Relaxed structures: NaGaAs

Hydrostatic pressure was applied to NaGaAs. The atoms and the lattice relaxed at each pressure.

NaGaAs (C2/m), relaxed in rSCAN (GPAW):
{"group": "C2/m", "cell": {"a": 9.749, "b": 4.013, "c": 7.242, "beta": 99.66}, "sites": [["As", "4i", 0.1772, 0, 0.7675], ["Ga", "4i", 0.1173, 0.5, 0.9512], ["Na", "4i", 0.1261, 0, 0.3426]]}

NaGaAs (C2/m), relaxed in HSE12 (our DFT code):
{"group": "C2/m", "cell": {"a": 9.747, "b": 3.997, "c": 7.282, "beta": 99.68}, "sites": [["As", "4i", 0.1774, 0, 0.7688], ["Ga", "4i", 0.1174, 0.5, 0.9507], ["Na", "4i", 0.1263, 0, 0.3457]]}

NaGaAs (C2/m), relaxed in BLYP+D3(BJ) (SIESTA):
{"group": "C2/m", "cell": {"a": 9.729, "b": 3.993, "c": 7.011, "beta": 100.22}, "sites": [["As", "4i", 0.1765, 0, 0.7538], ["Ga", "4i", 0.1149, 0.5, 0.9458], ["Na", "4i", 0.1232, 0, 0.3369]]}

NaGaAs (C2/m), at 1.5 GPa, relaxed in HSE06 (our DFT code):
{"group": "C2/m", "cell": {"a": 9.691, "b": 3.965, "c": 7.148, "beta": 100.0}, "sites": [["As", "4i", 0.1768, 0, 0.7641], ["Ga", "4i", 0.1172, 0.5, 0.9499], ["Na", "4i", 0.1254, 0, 0.3426]]}

NaGaAs (C2/m), at 1.5 GPa, relaxed in PBEsol (VASP):
{"group": "C2/m", "cell": {"a": 9.663, "b": 3.945, "c": 7.073, "beta": 100.05}, "sites": [["As", "4i", 0.1764, 0, 0.7617], ["Ga", "4i", 0.117, 0.5, 0.9504], ["Na", "4i", 0.1243, 0, 0.339]]}

NaGaAs (C2/m), at 1.5 GPa, relaxed in r2SCAN (our DFT code):
{"group": "C2/m", "cell": {"a": 9.685, "b": 3.961, "c": 7.083, "beta": 100.04}, "sites": [["As", "4i", 0.1767, 0, 0.763], ["Ga", "4i", 0.1167, 0.5, 0.9497], ["Na", "4i", 0.125, 0, 0.339]]}

NaGaAs (C2/m), at 1.5 GPa, relaxed in rSCAN (GPAW):
{"group": "C2/m", "cell": {"a": 9.682, "b": 3.968, "c": 7.107, "beta": 100.0}, "sites": [["As", "4i", 0.1767, 0, 0.7631], ["Ga", "4i", 0.117, 0.5, 0.9503], ["Na", "4i", 0.1252, 0, 0.34]]}

NaGaAs (C2/m), at 1.5 GPa, relaxed in HSE12 (our DFT code):
{"group": "C2/m", "cell": {"a": 9.676, "b": 3.953, "c": 7.151, "beta": 99.99}, "sites": [["As", "4i", 0.177, 0, 0.7647], ["Ga", "4i", 0.1172, 0.5, 0.9499], ["Na", "4i", 0.1254, 0, 0.3434]]}

NaGaAs (C2/m), at 3 GPa, relaxed in HSE06 (our DFT code):
{"group": "C2/m", "cell": {"a": 9.634, "b": 3.924, "c": 7.031, "beta": 100.31}, "sites": [["As", "4i", 0.1764, 0, 0.7603], ["Ga", "4i", 0.117, 0.5, 0.9492], ["Na", "4i", 0.1246, 0, 0.3395]]}

NaGaAs (C2/m), at 3 GPa, relaxed in PBEsol (VASP):
{"group": "C2/m", "cell": {"a": 9.612, "b": 3.904, "c": 6.951, "beta": 100.4}, "sites": [["As", "4i", 0.1759, 0, 0.7577], ["Ga", "4i", 0.1168, 0.5, 0.9497], ["Na", "4i", 0.1235, 0, 0.3352]]}

NaGaAs (C2/m), at 3 GPa, relaxed in r2SCAN (our DFT code):
{"group": "C2/m", "cell": {"a": 9.631, "b": 3.923, "c": 6.966, "beta": 100.34}, "sites": [["As", "4i", 0.1762, 0, 0.7593], ["Ga", "4i", 0.1165, 0.5, 0.9489], ["Na", "4i", 0.1241, 0, 0.3357]]}

NaGaAs (C2/m), at 3 GPa, relaxed in rSCAN (GPAW):
{"group": "C2/m", "cell": {"a": 9.627, "b": 3.93, "c": 6.99, "beta": 100.31}, "sites": [["As", "4i", 0.1762, 0, 0.7593], ["Ga", "4i", 0.1168, 0.5, 0.9495], ["Na", "4i", 0.1244, 0, 0.3368]]}

NaGaAs (C2/m), at 3 GPa, relaxed in HSE12 (our DFT code):
{"group": "C2/m", "cell": {"a": 9.618, "b": 3.915, "c": 7.037, "beta": 100.29}, "sites": [["As", "4i", 0.1765, 0, 0.761], ["Ga", "4i", 0.117, 0.5, 0.9492], ["Na", "4i", 0.1247, 0, 0.3406]]}

NaGaAs (C2/m), at 6 GPa, relaxed in HSE06 (our DFT code):
{"group": "C2/m", "cell": {"a": 9.545, "b": 3.86, "c": 6.83, "beta": 100.89}, "sites": [["As", "4i", 0.1754, 0, 0.7537], ["Ga", "4i", 0.1167, 0.5, 0.948], ["Na", "4i", 0.1232, 0, 0.3324]]}

NaGaAs (C2/m), at 6 GPa, relaxed in PBEsol (VASP):
{"group": "C2/m", "cell": {"a": 9.534, "b": 3.84, "c": 6.739, "beta": 101.08}, "sites": [["As", "4i", 0.1748, 0, 0.7503], ["Ga", "4i", 0.1163, 0.5, 0.9481], ["Na", "4i", 0.1219, 0, 0.3264]]}

NaGaAs (C2/m), at 6 GPa, relaxed in r2SCAN (our DFT code):
{"group": "C2/m", "cell": {"a": 9.544, "b": 3.86, "c": 6.767, "beta": 100.94}, "sites": [["As", "4i", 0.1752, 0, 0.7528], ["Ga", "4i", 0.1161, 0.5, 0.9475], ["Na", "4i", 0.1228, 0, 0.3284]]}

NaGaAs (C2/m), at 6 GPa, relaxed in LDA (GPAW):
{"group": "C2/m", "cell": {"a": 9.43, "b": 3.819, "c": 6.675, "beta": 101.15}, "sites": [["As", "4i", 0.1745, 0, 0.7473], ["Ga", "4i", 0.1164, 0.5, 0.9476], ["Na", "4i", 0.1223, 0, 0.3252]]}

NaGaAs (C2/m), at 6 GPa, relaxed in rSCAN (GPAW):
{"group": "C2/m", "cell": {"a": 9.543, "b": 3.867, "c": 6.79, "beta": 100.92}, "sites": [["As", "4i", 0.1752, 0, 0.7525], ["Ga", "4i", 0.1164, 0.5, 0.9482], ["Na", "4i", 0.123, 0, 0.3293]]}

NaGaAs (C2/m), at 6 GPa, relaxed in HSE12 (our DFT code):
{"group": "C2/m", "cell": {"a": 9.529, "b": 3.852, "c": 6.84, "beta": 100.86}, "sites": [["As", "4i", 0.1756, 0, 0.7546], ["Ga", "4i", 0.1167, 0.5, 0.948], ["Na", "4i", 0.1233, 0, 0.3338]]}

NaGaAs (C2/m), at 6 GPa, relaxed in BLYP+D3(BJ) (SIESTA):
{"group": "C2/m", "cell": {"a": 9.566, "b": 3.854, "c": 6.529, "beta": 101.94}, "sites": [["As", "4i", 0.1733, 0, 0.7379], ["Ga", "4i", 0.1137, 0.5, 0.9421], ["Na", "4i", 0.1203, 0, 0.3132]]}
